Relaxed structures from a DFT study of these cases:
- an O vacancy with added 2 F near the interface of amorphous HfO2 on amorphous InGa3Zn2O8
- an O vacancy near the interface of amorphous HfO2 on amorphous InGa3Zn2O8

They can include metastable forms and reference structures, such as a clean host or a free molecule. Learned potentials proposed many of the starting structures, and made any amorphous part.

A periodic cell (F2Ga30Hf40In10O159Zn20), relaxed in r2SCAN:
261
Lattice="11 0 0 0 11 0 0 0 25.96" pbc="T T T"
Ga 0.888 4.834 0.217
O 0.591 1.296 0.345
Ga 1.868 9.299 0.512
O 4.277 10.987 0.643
O 4.547 5.685 0.663
O 0.654 7.934 0.76
O 3.531 8.424 0.797
Zn 4.792 1.851 1.021
In 9.681 2.466 1.05
O 10.298 5.79 0.991
O 7.677 9.896 1.392
O 1.858 5.463 1.704
Zn 7.289 0.812 1.77
O 7.201 5.835 1.756
Zn 7.08 7.91 1.759
In 9.788 9.82 1.841
O 1.043 10.31 1.899
Ga 4.515 9.722 2.026
Ga 1.382 1.266 2.089
O 6.24 2.607 2.147
Zn 5.73 4.555 2.128
O 3.147 1.997 2.168
Ga 0.542 6.745 2.294
In 3.511 6.753 2.293
O 9.09 7.748 2.311
O 0.586 3.005 2.359
O 9.336 0.872 2.456
O 8.913 3.708 2.585
Ga 8.932 5.595 2.561
Zn 2.652 3.809 2.704
O 5.238 8.041 2.829
O 5.762 0.038 2.972
O 1.762 7.838 3.126
O 4.241 4.922 3.357
O 3.366 10.117 3.432
Zn 7.576 2.83 3.645
O 10.628 5.772 3.59
Zn 4.03 0.959 3.686
Ga 1.537 9.637 3.7
Ga 0.187 4.034 3.871
O 1.179 0.719 4.034
O 10.283 9.64 3.981
O 8.206 6.047 4.307
In 10.086 0.788 4.49
In 9.04 7.962 4.482
Ga 6.73 10.622 4.462
O 1.921 4.223 4.568
Ga 5.394 7.849 4.69
O 7.071 8.857 4.684
O 8.009 0.962 4.918
O 3.474 6.914 4.893
O 10.261 2.939 5.026
O 6.588 3.563 5.076
Ga 3.464 5.071 5.142
O 3.689 1.91 5.262
Ga 7.209 5.188 5.537
O 1.625 9.323 5.573
O 5.887 6.425 5.711
O 5.873 0.218 5.978
In 1.898 1.212 6.005
Zn 5.047 2.893 6.137
Ga 2.758 8.034 6.138
O 9.735 7.906 6.448
O 4.573 8.691 6.354
O 10.812 0.312 6.538
Zn 0.024 9.31 6.677
Ga 7.444 1.095 6.755
Ga 10.458 3.391 6.792
O 4.064 4.515 6.823
Ga 4.742 10.375 7.123
O 1.057 2.623 7.309
O 10.539 5.14 7.284
O 7.936 5.195 7.258
O 3.031 0.006 7.409
Zn 5.665 7.24 7.402
O 6.297 2.322 7.545
O 9.086 2.308 7.54
Ga 9.119 6.616 7.603
O 2.026 7.46 7.725
O 8.309 10.746 7.773
Ga 9.925 0.626 8.185
O 7.4 7.645 8.239
Zn 0.926 5.894 8.264
In 7.691 3.602 8.632
O 5.775 10.408 8.631
Ga 4.205 4.667 8.749
O 0.401 9.827 8.661
O 4.541 6.653 8.869
Ga 7.447 9.419 8.863
Ga 2.205 10.34 8.922
Zn 1.767 2.651 9.02
Zn 5.438 1.546 9.158
O 3.761 2.883 9.165
O 10.196 6.906 9.194
Ga 2.854 7.397 9.46
O 6.012 4.621 9.575
O 2.359 5.476 9.586
O 3.466 9.184 9.623
O 1.954 0.789 9.985
O 9.906 1 10.012
O 7.18 2.026 10.023
Ga 10.728 8.693 10.011
O 8.953 9.312 10.134
In 6.306 6.648 10.189
O 8.855 4.169 10.406
O 6.428 8.839 10.498
Ga 9.533 5.881 10.648
O 1.337 7.844 10.608
O 1.069 3.167 10.729
Ga 4.88 9.917 10.7
O 4.836 0.745 10.788
Ga 8.309 0.934 10.984
Zn 0.477 0.454 11.131
In 3.302 2.016 11.241
O 8.128 6.853 11.202
Zn 7.133 3.465 11.446
Ga 1.793 4.817 11.374
O 3.477 4.052 11.712
O 10.957 5.379 11.673
Ga 7.961 8.783 11.698
O 5.012 6.777 11.84
O 0.101 9.618 11.872
In 10.206 3.176 11.993
O 7.717 10.665 12.18
O 8.266 2.128 12.458
Ga 4.633 5.164 12.509
Ga 1.151 8.066 12.511
O 4.595 9.497 12.455
O 10.854 1.283 12.77
O 6.18 4.224 12.832
O 2.102 6.351 12.837
O 2.702 0.957 12.929
Zn 5.678 8.095 13.214
O 1.19 3.716 13.309
O 10.59 7.454 13.439
O 7.597 8.247 13.418
Zn 10.352 10.396 13.475
Zn 3.462 10.292 13.683
O 9.625 4.269 13.764
Hf 0.231 5.548 13.84
Hf 7.351 0.783 14.001
Hf 1.39 1.91 14.088
O 2.132 8.672 14.077
O 5.622 1.991 14.389
O 4.324 5.297 14.387
Zn 8.879 7.389 14.553
O 8.889 10.657 14.716
Hf 3.176 6.982 14.781
Hf 5.787 3.991 14.87
O 4.931 8.001 15.003
O 0.549 10.937 15.081
O 8.288 2.121 15.306
O 6.107 10.682 15.28
O 1.626 5.705 15.352
O 2.764 2.361 15.535
O 7.322 5.049 15.521
O 0.021 2.404 15.599
O 10.033 5.935 15.608
O 3.344 10.651 15.598
Hf 9.224 3.954 15.772
Hf 4.61 1.204 16.025
Hf 9.828 0.859 16.085
Hf 1.612 9.545 16.199
O 7.859 7.738 16.277
Hf 6.116 8.985 16.473
O 5.158 3.37 16.647
O 2.699 7.747 16.644
O 10.982 8.142 16.706
Hf 0.616 6.199 17.045
O 10.887 4.14 17.126
Hf 1.709 3.03 17.159
Hf 7.157 6.015 17.435
O 10.19 10.44 17.473
O 5.874 1.122 17.602
O 8.45 4.41 17.627
O 5.464 7.22 17.556
Hf 9.226 8.599 17.78
O 7.546 9.801 17.822
O 9.401 1.857 17.865
O 2.044 4.889 17.939
O 2.097 10.194 17.942
O 3.406 2.029 18.007
O 4.991 9.72 18.057
O 0.923 1.758 18.488
Hf 3.799 8.166 18.6
Hf 5.279 2.772 18.68
F 6.09 4.781 18.715
O 8.315 6.979 18.723
Hf 9.895 3.649 18.931
O 10.712 5.855 18.931
Hf 10.119 0.453 19.245
O 1.872 7.495 19.188
Hf 6.473 10.971 19.272
Hf 2.659 0.583 19.364
O 10.238 8.61 19.524
O 7.021 2.071 19.642
F 3.688 5.106 19.604
Hf 1.64 5.563 19.943
O 4.66 1.02 19.982
O 8.418 10.776 20.121
O 3.145 9.641 20.151
O 0.569 3.916 20.314
O 8.691 4.55 20.253
O 4.5 7.415 20.316
O 0.798 10.979 20.341
O 9.848 2.073 20.454
Hf 9.447 6.498 20.511
Hf 1.035 8.86 20.582
O 5.146 3.484 20.681
O 2.456 1.973 21.009
O 6.191 9.825 21.03
Hf 7.308 3.304 21.258
O 0.377 6.854 21.294
O 8.07 7.725 21.343
Hf 4.656 5.503 21.419
Hf 0.545 2.243 21.521
O 2.595 5.677 21.745
O 6.646 5.156 21.833
Hf 4.383 9 21.828
Hf 8.173 9.669 21.862
Hf 4.271 2.021 22.017
O 10.315 9.512 21.985
O 2.279 8.466 22.21
O 4.145 0.004 22.466
O 9.204 5.738 22.474
O 6.242 2.036 22.576
O 5.248 7.191 22.671
O 8.521 2.983 22.923
O 4.204 4.043 22.93
O 0.408 3.451 23.11
Hf 7.347 6.684 23.051
Hf 1.586 6.79 23.13
O 0.491 0.924 23.201
O 7.433 8.677 23.587
O 8.72 10.828 23.55
Hf 10.707 10.167 23.811
Hf 9.637 4.373 23.914
O 3.18 1.774 24.011
O 0.27 8.191 23.992
O 4.259 9.021 23.993
Hf 7.149 2.116 24.439
O 3.106 6.317 24.401
O 5.953 5.743 24.531
Hf 3.923 10.902 24.531
O 0.334 5.782 24.551
O 6.07 0.25 24.663
Hf 1.266 2.189 24.663
O 8.562 6.321 24.777
Hf 4.163 4.408 24.879
O 1.894 10.293 24.93
Hf 4.762 7.4 25.053
Hf 7.525 9.968 25.226
O 8.184 3.705 25.31
O 5.459 2.916 25.398
O 10.726 3.483 25.519
O 2.342 3.785 25.529
Hf 10.189 7.333 25.459
O 9.632 9.391 25.585
O 8.19 1.108 25.915
Zn 7.254 5.278 25.905
O 6.325 8.334 25.922

A periodic cell (F2Ga30Hf40In10O159Zn20, charge +1, net moment 1 μB), relaxed in r2SCAN:
261
Lattice="11 0 0 0 11 0 0 0 25.96" pbc="T T T"
O 6.273 8.441 0.024
Ga 0.894 4.841 0.162
O 0.67 1.331 0.371
Ga 1.835 9.369 0.529
O 4.268 10.98 0.65
O 4.512 5.738 0.743
O 10.306 5.832 0.944
O 0.487 8.117 0.87
O 3.456 8.437 0.868
Zn 4.793 1.863 0.963
In 9.79 2.44 1.089
O 7.727 9.936 1.347
Zn 7.316 0.835 1.743
O 1.847 5.495 1.663
O 7.19 5.851 1.73
Zn 7.097 7.943 1.745
In 9.85 9.777 1.813
O 1.103 10.374 1.944
Zn 5.698 4.569 2.05
Ga 1.443 1.287 2.125
O 6.239 2.612 2.128
Ga 4.518 9.755 2.059
O 3.19 2.03 2.18
Ga 0.544 6.761 2.267
O 8.999 7.755 2.343
O 0.608 3.016 2.389
In 3.497 6.757 2.421
O 9.362 0.837 2.454
O 8.914 3.719 2.539
Ga 8.918 5.61 2.542
Zn 2.651 3.842 2.695
O 5.246 8.068 2.844
O 5.808 0.052 2.969
O 1.753 7.842 3.146
O 4.259 4.895 3.384
O 3.396 10.146 3.485
Zn 7.56 2.882 3.611
O 10.616 5.793 3.556
Zn 4.083 1.001 3.691
Ga 1.556 9.649 3.726
Ga 0.184 4.061 3.89
O 10.317 9.611 3.968
O 1.191 0.738 4.07
O 8.209 6.018 4.314
In 10.095 0.772 4.491
In 9.044 7.945 4.498
Ga 6.748 10.627 4.477
O 1.917 4.259 4.568
Ga 5.428 7.86 4.706
O 7.086 8.861 4.709
O 8.03 0.943 4.938
O 3.485 6.899 4.886
O 10.244 2.951 5.02
O 6.634 3.519 5.124
Ga 3.483 5.049 5.164
O 3.702 1.943 5.266
Ga 7.216 5.171 5.554
O 1.631 9.312 5.593
O 5.891 6.412 5.711
O 5.877 0.216 5.994
In 1.913 1.229 6.01
Ga 2.761 8.014 6.138
Zn 5.064 2.888 6.167
O 4.576 8.676 6.368
O 9.725 7.892 6.463
O 10.8 0.309 6.553
Zn 0.011 9.305 6.665
Ga 7.457 1.105 6.761
Ga 10.436 3.377 6.792
O 4.08 4.511 6.85
Ga 4.738 10.367 7.126
O 1.056 2.64 7.299
O 10.515 5.124 7.297
O 7.913 5.185 7.29
O 3.029 0.008 7.405
Zn 5.653 7.205 7.411
O 6.291 2.302 7.588
O 9.072 2.296 7.559
Ga 9.106 6.603 7.62
O 2.022 7.421 7.716
O 8.285 10.74 7.798
Ga 9.912 0.6 8.205
O 7.384 7.635 8.249
Zn 0.919 5.861 8.262
In 7.684 3.591 8.67
O 0.368 9.812 8.658
O 5.741 10.405 8.668
Ga 4.198 4.65 8.783
O 4.539 6.637 8.892
Ga 7.441 9.403 8.877
Ga 2.176 10.317 8.894
Zn 1.758 2.626 9.006
Zn 5.433 1.548 9.193
O 3.77 2.841 9.162
O 10.176 6.886 9.212
Ga 2.836 7.372 9.453
O 6.003 4.6 9.617
O 2.36 5.445 9.586
O 3.441 9.162 9.586
O 1.932 0.755 9.969
O 9.88 1 10.035
Ga 10.701 8.672 10.008
O 7.147 2.021 10.077
O 8.931 9.304 10.144
In 6.305 6.631 10.201
O 8.835 4.149 10.445
O 6.419 8.817 10.512
O 1.317 7.825 10.598
Ga 4.868 9.897 10.624
O 1.14 3.122 10.746
Ga 9.529 5.865 10.677
O 4.824 0.729 10.814
Ga 8.283 0.912 11.018
Zn 0.464 0.418 11.129
In 3.257 2.006 11.232
O 8.124 6.841 11.227
Ga 1.827 4.797 11.397
Zn 7.142 3.478 11.522
O 3.528 4.039 11.695
O 10.961 5.301 11.656
Ga 7.955 8.773 11.723
O 5.031 6.723 11.873
O 0.051 9.592 11.866
In 10.224 3.142 11.987
O 7.711 10.646 12.224
O 4.541 9.462 12.389
O 8.247 2.103 12.496
Ga 1.085 8.024 12.494
Ga 4.67 5.108 12.567
O 10.87 1.275 12.771
O 2.085 6.314 12.819
O 2.715 0.914 12.912
O 6.197 4.173 12.963
Zn 5.65 8.089 13.174
O 1.235 3.684 13.306
O 10.526 7.375 13.379
O 7.56 8.222 13.441
Zn 10.288 10.403 13.454
Zn 3.371 10.207 13.625
O 9.657 4.197 13.779
Hf 0.223 5.503 13.833
O 2.05 8.631 14.044
Hf 7.338 0.83 14.068
Hf 1.433 1.886 14.09
O 4.29 5.276 14.427
Zn 8.801 7.269 14.567
O 5.613 2.064 14.712
O 8.851 10.684 14.734
Hf 3.125 6.964 14.757
O 4.881 7.992 14.943
Hf 5.773 4.056 15.031
O 0.516 10.91 15.03
O 6.038 10.65 15.213
O 8.329 2.136 15.334
O 1.605 5.67 15.345
O 2.86 2.341 15.522
O 7.399 5.111 15.468
O 3.239 10.547 15.529
O 0.14 2.369 15.644
O 10.033 5.924 15.589
Hf 9.184 3.996 15.798
Hf 9.864 0.869 16.085
Hf 4.527 0.975 16.105
Hf 1.486 9.509 16.195
O 7.814 7.673 16.3
Hf 6.118 8.935 16.404
O 2.621 7.739 16.602
O 10.912 8.113 16.693
Hf 0.598 6.196 17.046
Hf 1.723 3.043 17.117
O 10.866 4.138 17.129
O 5.522 4.152 17.052
O 10.227 10.414 17.442
O 5.937 1.32 17.539
Hf 6.997 5.918 17.505
O 5.398 7.316 17.52
O 8.385 4.38 17.679
Hf 9.154 8.556 17.777
O 7.524 9.817 17.765
O 4.923 9.903 17.831
O 9.462 1.85 17.861
O 3.512 2.069 17.917
O 2.044 4.916 17.898
O 2.127 10.139 17.915
O 1.03 1.738 18.444
Hf 3.71 8.296 18.492
Hf 5.315 2.898 18.709
O 8.278 6.946 18.731
Hf 9.902 3.664 18.946
O 10.707 5.834 18.936
O 1.822 7.508 19.125
Hf 6.492 0.057 19.183
Hf 10.14 0.433 19.221
Hf 2.71 0.597 19.32
F 6.165 5.211 19.305
O 10.21 8.589 19.512
O 7.076 2.13 19.605
F 3.656 4.785 19.587
O 4.699 1.03 19.932
Hf 1.685 5.561 19.91
O 4.385 7.394 20.134
O 3.179 9.675 20.1
O 8.421 10.806 20.069
O 0.634 3.901 20.291
O 8.76 4.553 20.332
O 0.829 10.972 20.305
O 9.915 2.064 20.416
Hf 9.449 6.513 20.513
Hf 1.022 8.857 20.544
O 5.245 3.42 20.722
O 6.189 9.822 20.88
O 2.516 1.923 20.986
Hf 7.366 3.283 21.287
Hf 4.768 5.512 21.254
O 0.397 6.835 21.285
O 8.089 7.741 21.364
Hf 0.608 2.213 21.485
O 2.704 5.751 21.669
Hf 4.42 8.963 21.741
Hf 8.134 9.695 21.808
O 10.307 9.506 21.945
Hf 4.323 1.996 22.017
O 6.678 5.059 22.005
O 2.302 8.49 22.143
O 5.338 7.182 22.365
O 4.235 10.96 22.46
O 6.294 2.011 22.602
O 9.197 5.793 22.572
O 8.647 2.856 22.87
O 4.199 4.029 22.875
O 0.516 3.434 23.074
Hf 7.293 6.744 23.056
Hf 1.642 6.813 23.073
O 0.518 0.924 23.187
O 7.226 8.799 23.493
O 8.718 10.824 23.503
Hf 9.725 4.296 23.787
Hf 10.711 10.171 23.758
O 3.237 1.732 24
O 0.368 8.225 23.985
O 4.28 8.933 23.985
Hf 7.17 2.193 24.447
O 3.122 6.349 24.389
O 0.339 5.793 24.5
Hf 3.97 10.844 24.506
O 5.855 5.904 24.561
O 6.093 0.312 24.734
Hf 1.335 2.164 24.654
Hf 4.176 4.469 24.782
O 8.419 6.749 24.862
O 1.929 10.32 24.932
O 8.138 3.919 25.077
Hf 7.542 9.978 25.151
Hf 4.657 7.452 25.291
O 5.477 3.004 25.397
Hf 10.219 7.348 25.398
O 10.723 3.475 25.489
O 2.364 3.81 25.473
O 9.642 9.445 25.515
Zn 7.285 5.435 25.843
O 8.241 1.243 25.928

A periodic cell (F2Ga30Hf40In10O159Zn20, charge +2), relaxed in r2SCAN:
261
Lattice="11 0 0 0 11 0 0 0 25.96" pbc="T T T"
O 6.28 8.431 0.022
Ga 0.891 4.84 0.167
O 0.668 1.329 0.371
Ga 1.834 9.368 0.536
O 4.522 5.727 0.733
O 4.273 10.979 0.652
O 10.31 5.831 0.95
O 0.482 8.12 0.877
O 3.457 8.435 0.872
Zn 4.792 1.866 0.964
In 9.786 2.44 1.092
O 7.718 9.933 1.354
Zn 7.309 0.829 1.743
O 1.857 5.497 1.662
O 7.193 5.852 1.724
Zn 7.103 7.946 1.743
In 9.851 9.777 1.813
O 1.105 10.377 1.946
Ga 1.443 1.289 2.126
O 6.246 2.605 2.135
Zn 5.709 4.564 2.06
Ga 4.519 9.757 2.064
O 3.191 2.033 2.18
Ga 0.55 6.76 2.27
O 8.994 7.753 2.341
O 0.606 3.02 2.388
In 3.503 6.758 2.428
O 9.358 0.835 2.454
O 8.905 3.718 2.54
Ga 8.92 5.609 2.542
Zn 2.656 3.845 2.693
O 5.251 8.069 2.842
O 5.809 0.056 2.972
O 1.758 7.846 3.145
O 4.266 4.897 3.382
O 3.399 10.148 3.489
Zn 7.572 2.861 3.631
O 10.619 5.793 3.559
Zn 4.082 1.004 3.692
Ga 1.556 9.652 3.727
Ga 0.191 4.061 3.896
O 10.316 9.609 3.964
O 1.191 0.74 4.069
O 8.208 6.017 4.311
In 10.095 0.77 4.491
In 9.043 7.945 4.5
Ga 6.749 10.631 4.483
O 1.927 4.258 4.566
Ga 5.433 7.864 4.707
O 7.088 8.866 4.71
O 8.027 0.956 4.933
O 3.485 6.902 4.883
O 10.244 2.951 5.019
O 6.633 3.516 5.133
Ga 3.491 5.054 5.167
O 3.701 1.939 5.272
Ga 7.216 5.172 5.554
O 1.632 9.317 5.593
O 5.888 6.41 5.707
O 5.879 0.224 5.998
In 1.908 1.219 6.014
Ga 2.763 8.019 6.137
Zn 5.061 2.888 6.17
O 4.579 8.678 6.367
O 10.797 0.307 6.549
O 9.726 7.891 6.463
Zn 0.014 9.302 6.668
Ga 7.461 1.112 6.764
Ga 10.434 3.375 6.793
O 4.082 4.51 6.852
Ga 4.739 10.369 7.127
O 1.054 2.635 7.299
O 10.512 5.121 7.299
O 7.91 5.188 7.29
O 3.03 0.009 7.408
Zn 5.653 7.201 7.409
O 6.283 2.304 7.597
O 9.064 2.295 7.556
Ga 9.106 6.603 7.62
O 2.022 7.425 7.714
O 8.283 10.742 7.796
Ga 9.913 0.594 8.205
Zn 0.921 5.863 8.254
O 7.382 7.636 8.25
In 7.687 3.598 8.671
O 0.366 9.817 8.658
O 5.739 10.416 8.674
Ga 4.199 4.652 8.787
O 4.542 6.637 8.892
Ga 7.443 9.405 8.874
Ga 2.176 10.318 8.896
Zn 1.759 2.621 9.004
Zn 5.434 1.55 9.197
O 3.776 2.836 9.165
O 10.174 6.887 9.213
Ga 2.837 7.373 9.45
O 6.006 4.6 9.624
O 2.363 5.444 9.579
O 3.442 9.163 9.588
O 1.933 0.755 9.972
O 9.88 1.005 10.033
Ga 10.701 8.671 10.005
O 7.143 2.02 10.079
O 8.931 9.307 10.14
In 6.308 6.634 10.199
O 8.833 4.149 10.447
O 6.419 8.82 10.511
O 1.318 7.825 10.596
Ga 4.87 9.898 10.62
O 1.153 3.123 10.746
Ga 9.53 5.867 10.678
O 4.824 0.733 10.813
Ga 8.286 0.909 11.017
Zn 0.462 0.412 11.126
In 3.251 2.012 11.237
O 8.125 6.844 11.231
Ga 1.831 4.804 11.39
Zn 7.142 3.484 11.523
O 3.533 4.048 11.688
O 10.964 5.297 11.652
Ga 7.959 8.776 11.718
O 5.034 6.732 11.874
O 0.046 9.589 11.866
In 10.228 3.141 11.983
O 7.715 10.645 12.224
O 4.548 9.474 12.394
O 8.244 2.105 12.491
Ga 1.083 8.024 12.493
Ga 4.671 5.115 12.567
O 10.87 1.274 12.767
O 2.084 6.316 12.817
O 2.72 0.914 12.915
O 6.197 4.177 12.964
Zn 5.648 8.095 13.169
O 1.236 3.68 13.305
O 10.522 7.37 13.376
O 7.557 8.228 13.439
Zn 10.284 10.404 13.452
Zn 3.366 10.212 13.626
O 9.657 4.194 13.775
Hf 0.225 5.498 13.829
O 2.05 8.632 14.043
Hf 7.335 0.831 14.068
Hf 1.43 1.883 14.092
O 4.289 5.279 14.425
Zn 8.806 7.27 14.565
O 5.611 2.065 14.714
O 8.848 10.682 14.735
Hf 3.122 6.964 14.757
O 4.889 7.99 14.942
Hf 5.769 4.056 15.03
O 0.515 10.91 15.026
O 6.035 10.65 15.21
O 8.328 2.136 15.331
O 1.607 5.671 15.343
O 2.858 2.338 15.524
O 7.397 5.111 15.468
O 3.234 10.545 15.529
O 0.138 2.368 15.644
O 10.033 5.92 15.585
Hf 9.18 3.995 15.793
Hf 9.863 0.867 16.084
Hf 4.525 0.973 16.106
Hf 1.476 9.509 16.197
O 7.815 7.673 16.296
Hf 6.125 8.942 16.399
O 2.626 7.746 16.602
O 10.912 8.106 16.691
Hf 0.591 6.187 17.041
Hf 1.722 3.041 17.117
O 10.863 4.133 17.13
O 5.521 4.159 17.054
O 10.241 10.411 17.438
O 5.938 1.326 17.538
Hf 6.998 5.914 17.505
O 5.395 7.33 17.526
O 8.383 4.379 17.678
Hf 9.157 8.555 17.774
O 7.527 9.82 17.762
O 4.922 9.916 17.819
O 9.459 1.843 17.862
O 3.512 2.069 17.919
O 2.042 4.916 17.897
O 2.138 10.125 17.919
O 1.031 1.731 18.441
Hf 3.704 8.313 18.474
Hf 5.314 2.901 18.704
O 8.28 6.946 18.728
Hf 9.898 3.658 18.944
O 10.71 5.836 18.936
O 1.835 7.51 19.136
Hf 6.492 0.061 19.181
Hf 10.141 0.428 19.22
Hf 2.708 0.6 19.32
F 6.16 5.215 19.307
O 10.214 8.592 19.509
O 7.075 2.128 19.606
F 3.654 4.772 19.59
O 4.699 1.03 19.935
Hf 1.683 5.557 19.908
O 4.367 7.389 20.141
O 3.184 9.678 20.102
O 8.418 10.803 20.067
O 0.631 3.898 20.289
O 8.759 4.552 20.329
O 0.83 10.972 20.306
O 9.912 2.06 20.417
Hf 9.452 6.512 20.507
Hf 1.022 8.859 20.546
O 5.249 3.415 20.722
O 6.184 9.82 20.879
O 2.514 1.924 20.987
Hf 7.372 3.279 21.289
Hf 4.761 5.482 21.259
O 0.397 6.837 21.285
O 8.089 7.742 21.358
Hf 0.604 2.213 21.486
O 2.703 5.75 21.67
Hf 4.411 8.976 21.742
Hf 8.132 9.696 21.805
O 10.303 9.507 21.945
Hf 4.322 1.99 22.013
O 6.677 5.051 22.012
O 2.3 8.494 22.149
O 5.349 7.186 22.334
O 4.231 10.96 22.463
O 6.291 2.009 22.604
O 9.199 5.79 22.564
O 8.646 2.856 22.877
O 4.196 4.03 22.871
Hf 7.31 6.74 23.047
O 0.51 3.432 23.077
Hf 1.637 6.814 23.073
O 0.519 0.92 23.189
O 7.235 8.791 23.496
O 8.713 10.825 23.505
Hf 9.722 4.298 23.793
Hf 10.706 10.17 23.758
O 3.238 1.731 24.005
O 0.364 8.226 23.988
O 4.292 8.928 23.981
Hf 7.164 2.191 24.447
O 3.123 6.351 24.388
O 0.339 5.793 24.504
O 5.847 5.92 24.539
Hf 3.969 10.845 24.509
O 6.09 0.31 24.733
Hf 1.331 2.164 24.653
Hf 4.167 4.468 24.784
O 8.427 6.727 24.856
O 1.935 10.315 24.937
O 8.129 3.917 25.084
Hf 7.54 9.976 25.15
Hf 4.649 7.456 25.299
O 5.473 3.008 25.4
Hf 10.219 7.347 25.402
O 10.719 3.474 25.492
O 2.36 3.81 25.473
O 9.635 9.443 25.518
Zn 7.269 5.435 25.836
O 8.232 1.238 25.934
